Relaxed structures from a DFT study of SiHF2 adsorbed on Mo(321)

They can include metastable forms and reference structures, such as a clean host or a free molecule. Learned potentials proposed many of the starting structures, and made any amorphous part.

A slab (F2HMo66Si), relaxed in rev-vdW-DF2 with the first 30 atoms held:
70
Lattice="9.9571 0 0 -1.9914 11.1768 0 0 0 22.5" pbc="T T F"
Mo 0 0 6
Mo 7.966 1.863 6
Mo 5.974 3.726 6
Mo 3.983 5.588 6
Mo 1.991 7.451 6
Mo 0 9.314 6
Mo 2.987 0.532 6.841
Mo 0.996 2.395 6.841
Mo 8.961 4.258 6.841
Mo 6.97 6.121 6.841
Mo 4.978 7.983 6.841
Mo 2.987 9.846 6.841
Mo 5.974 1.065 7.683
Mo 3.983 2.927 7.683
Mo 1.991 4.79 7.683
Mo 0 6.653 7.683
Mo 7.966 8.516 7.683
Mo 5.974 10.379 7.683
Mo 8.961 1.597 8.525
Mo 6.97 3.46 8.525
Mo 4.978 5.322 8.525
Mo 2.987 7.185 8.525
Mo 0.996 9.048 8.525
Mo -0.996 10.911 8.525
Mo 3.983 0.266 9.366
Mo 1.991 2.129 9.366
Mo 0 3.992 9.366
Mo 7.966 5.854 9.366
Mo 5.974 7.717 9.366
Mo 3.983 9.58 9.366
Mo 6.991 0.788 10.214
Mo 5.001 2.655 10.218
Mo 3.008 4.516 10.222
Mo 1.015 6.375 10.202
Mo -0.973 8.239 10.219
Mo 6.991 10.103 10.214
Mo 4.019 6.888 11.048
Mo 0.041 1.308 11.069
Mo 8.009 3.169 11.071
Mo 6.016 5.037 11.079
Mo 2.038 8.755 11.076
Mo 0.039 10.621 11.068
Mo 3.024 1.827 11.905
Mo 1.038 3.698 11.908
Mo -0.961 5.567 11.912
Mo 7.013 7.436 11.904
Mo 5.015 9.278 11.92
Mo 3.029 11.158 11.901
Mo 8 0.518 12.766
Mo 6.013 2.379 12.778
Mo 4.014 4.214 12.759
Mo 1.999 6.115 12.778
Mo 0.016 7.981 12.758
Mo 7.982 9.837 12.773
Mo 0.973 1.096 13.495
Mo 8.959 2.942 13.491
Mo 6.971 4.784 13.484
Mo 2.958 8.574 13.496
Mo 0.959 10.401 13.482
Mo 4.959 6.621 13.569
Mo 3.967 1.552 14.233
Mo -0.035 5.334 14.217
Mo 7.952 7.183 14.219
Mo 5.961 9.049 14.229
Mo 3.967 10.9 14.227
Mo 2.058 3.403 14.263
Si 2.95 6.084 15.096
H 4.61 6.169 15.338
F 2.8 4.646 16.044
F 2.518 7.083 16.312

A slab (F2HMo66Si), relaxed in rev-vdW-DF2 with the first 30 atoms held:
70
Lattice="9.9571 0 0 -1.9914 11.1768 0 0 0 22.5" pbc="T T F"
Mo 0 0 6
Mo 7.966 1.863 6
Mo 5.974 3.726 6
Mo 3.983 5.588 6
Mo 1.991 7.451 6
Mo 0 9.314 6
Mo 2.987 0.532 6.841
Mo 0.996 2.395 6.841
Mo 8.961 4.258 6.841
Mo 6.97 6.121 6.841
Mo 4.978 7.983 6.841
Mo 2.987 9.846 6.841
Mo 5.974 1.065 7.683
Mo 3.983 2.927 7.683
Mo 1.991 4.79 7.683
Mo 0 6.653 7.683
Mo 7.966 8.516 7.683
Mo 5.974 10.379 7.683
Mo 8.961 1.597 8.525
Mo 6.97 3.46 8.525
Mo 4.978 5.322 8.525
Mo 2.987 7.185 8.525
Mo 0.996 9.048 8.525
Mo -0.996 10.911 8.525
Mo 3.983 0.266 9.366
Mo 1.991 2.129 9.366
Mo 0 3.992 9.366
Mo 7.966 5.854 9.366
Mo 5.974 7.717 9.366
Mo 3.983 9.58 9.366
Mo 6.994 0.789 10.224
Mo 5.002 2.651 10.215
Mo 3.005 4.519 10.213
Mo 1.018 6.376 10.217
Mo -0.977 8.242 10.216
Mo 6.989 10.094 10.202
Mo 0.039 1.294 11.054
Mo 8.011 3.17 11.072
Mo 6.013 5.032 11.072
Mo 4.024 6.898 11.072
Mo 2.032 8.753 11.063
Mo 0.041 10.63 11.081
Mo 3.036 1.857 11.909
Mo 1.033 3.695 11.917
Mo -0.951 5.561 11.903
Mo 7.007 7.417 11.916
Mo 5.017 9.288 11.903
Mo 3.015 11.154 11.906
Mo 7.971 0.524 12.729
Mo 5.992 2.383 12.775
Mo 4.014 4.254 12.767
Mo 2.027 6.109 12.773
Mo 0.038 7.955 12.771
Mo 7.983 9.821 12.774
Mo 8.92 2.964 13.485
Mo 6.948 4.806 13.49
Mo 4.951 6.693 13.501
Mo 2.981 8.517 13.491
Mo 1.009 10.38 13.477
Mo 0.98 1.088 13.574
Mo 3.971 1.604 14.227
Mo 1.979 3.476 14.234
Mo -0.02 5.309 14.236
Mo 7.963 7.124 14.226
Mo 3.946 10.897 14.2
Mo 5.987 9.031 14.269
Si -1.673 10.416 15.184
H 0.482 0.908 15.373
F 6.856 10.326 16.104
F -0.666 9.848 16.32

A slab (F2HMo66Si), relaxed in rev-vdW-DF2 with the first 30 atoms held:
70
Lattice="9.9571 0 0 -1.9914 11.1768 0 0 0 22.5" pbc="T T F"
Mo 0 0 6
Mo 7.966 1.863 6
Mo 5.974 3.726 6
Mo 3.983 5.588 6
Mo 1.991 7.451 6
Mo 0 9.314 6
Mo 2.987 0.532 6.841
Mo 0.996 2.395 6.841
Mo 8.961 4.258 6.841
Mo 6.97 6.121 6.841
Mo 4.978 7.983 6.841
Mo 2.987 9.846 6.841
Mo 5.974 1.065 7.683
Mo 3.983 2.927 7.683
Mo 1.991 4.79 7.683
Mo 0 6.653 7.683
Mo 7.966 8.516 7.683
Mo 5.974 10.379 7.683
Mo 8.961 1.597 8.525
Mo 6.97 3.46 8.525
Mo 4.978 5.322 8.525
Mo 2.987 7.185 8.525
Mo 0.996 9.048 8.525
Mo -0.996 10.911 8.525
Mo 3.983 0.266 9.366
Mo 1.991 2.129 9.366
Mo 0 3.992 9.366
Mo 7.966 5.854 9.366
Mo 5.974 7.717 9.366
Mo 3.983 9.58 9.366
Mo 6.99 0.79 10.216
Mo 4.997 2.655 10.219
Mo 3.006 4.514 10.219
Mo 1.017 6.376 10.202
Mo -0.973 8.24 10.218
Mo 6.991 10.104 10.215
Mo 0.042 1.308 11.069
Mo 8.004 3.167 11.066
Mo 6.015 5.033 11.071
Mo 4.032 6.886 11.073
Mo 2.036 8.755 11.073
Mo 0.041 10.62 11.069
Mo 3.021 1.833 11.916
Mo 1.027 3.708 11.882
Mo -0.961 5.572 11.904
Mo 7.003 7.431 11.909
Mo 5.013 9.283 11.914
Mo 3.021 11.156 11.902
Mo 7.982 0.521 12.768
Mo 6.008 2.376 12.778
Mo 4.022 4.221 12.764
Mo 2.008 6.117 12.775
Mo 0.007 7.973 12.76
Mo 7.978 9.845 12.768
Mo 0.962 1.083 13.492
Mo 8.97 2.948 13.478
Mo 6.97 4.802 13.474
Mo 4.978 6.636 13.535
Mo 2.947 8.547 13.483
Mo 0.956 10.396 13.482
Mo 3.967 1.558 14.249
Mo -0.064 5.324 14.236
Mo 7.965 7.177 14.229
Mo 5.971 9.043 14.218
Mo 3.951 10.889 14.22
Mo 2.062 3.43 14.28
Si 2.704 5.783 15.168
F 4.261 6.115 15.748
H 2.694 4.241 15.836
F 1.889 6.486 16.401

A slab (F2HMo66Si), relaxed in rev-vdW-DF2 with the first 30 atoms held:
70
Lattice="9.9571 0 0 -1.9914 11.1768 0 0 0 22.5" pbc="T T F"
Mo 0 0 6
Mo 7.966 1.863 6
Mo 5.974 3.726 6
Mo 3.983 5.588 6
Mo 1.991 7.451 6
Mo 0 9.314 6
Mo 2.987 0.532 6.841
Mo 0.996 2.395 6.841
Mo 8.961 4.258 6.841
Mo 6.97 6.121 6.841
Mo 4.978 7.983 6.841
Mo 2.987 9.846 6.841
Mo 5.974 1.065 7.683
Mo 3.983 2.927 7.683
Mo 1.991 4.79 7.683
Mo 0 6.653 7.683
Mo 7.966 8.516 7.683
Mo 5.974 10.379 7.683
Mo 8.961 1.597 8.525
Mo 6.97 3.46 8.525
Mo 4.978 5.322 8.525
Mo 2.987 7.185 8.525
Mo 0.996 9.048 8.525
Mo -0.996 10.911 8.525
Mo 3.983 0.266 9.366
Mo 1.991 2.129 9.366
Mo 0 3.992 9.366
Mo 7.966 5.854 9.366
Mo 5.974 7.717 9.366
Mo 3.983 9.58 9.366
Mo 6.99 0.786 10.204
Mo 5.006 2.655 10.22
Mo 3.012 4.515 10.218
Mo 1.015 6.38 10.214
Mo -0.977 8.241 10.217
Mo 6.983 10.104 10.215
Mo 0.046 1.302 11.069
Mo 8.012 3.168 11.073
Mo 6.015 5.032 11.068
Mo 4.026 6.898 11.074
Mo 2.034 8.755 11.072
Mo 0.033 10.613 11.055
Mo 3.017 1.846 11.902
Mo 1.037 3.709 11.911
Mo -0.96 5.561 11.902
Mo 6.999 7.428 11.915
Mo 5.014 9.299 11.932
Mo 3.005 11.156 11.858
Mo 7.996 0.534 12.777
Mo 5.974 2.376 12.751
Mo 4.001 4.247 12.775
Mo 2.019 6.106 12.763
Mo 0.024 7.96 12.772
Mo 7.993 9.809 12.769
Mo 1 1.063 13.476
Mo 8.94 2.937 13.51
Mo 6.938 4.801 13.474
Mo 4.965 6.691 13.493
Mo 2.953 8.53 13.502
Mo 0.977 10.391 13.47
Mo 3.939 1.591 14.238
Mo 1.989 3.427 14.23
Mo -0.018 5.296 14.217
Mo 7.947 7.149 14.236
Mo 3.905 10.88 14.245
Mo 6.034 9.008 14.288
Si 8.046 0.711 15.276
H 6.463 0.569 15.816
F 6.681 10.538 16.079
F 8.393 1.855 16.376
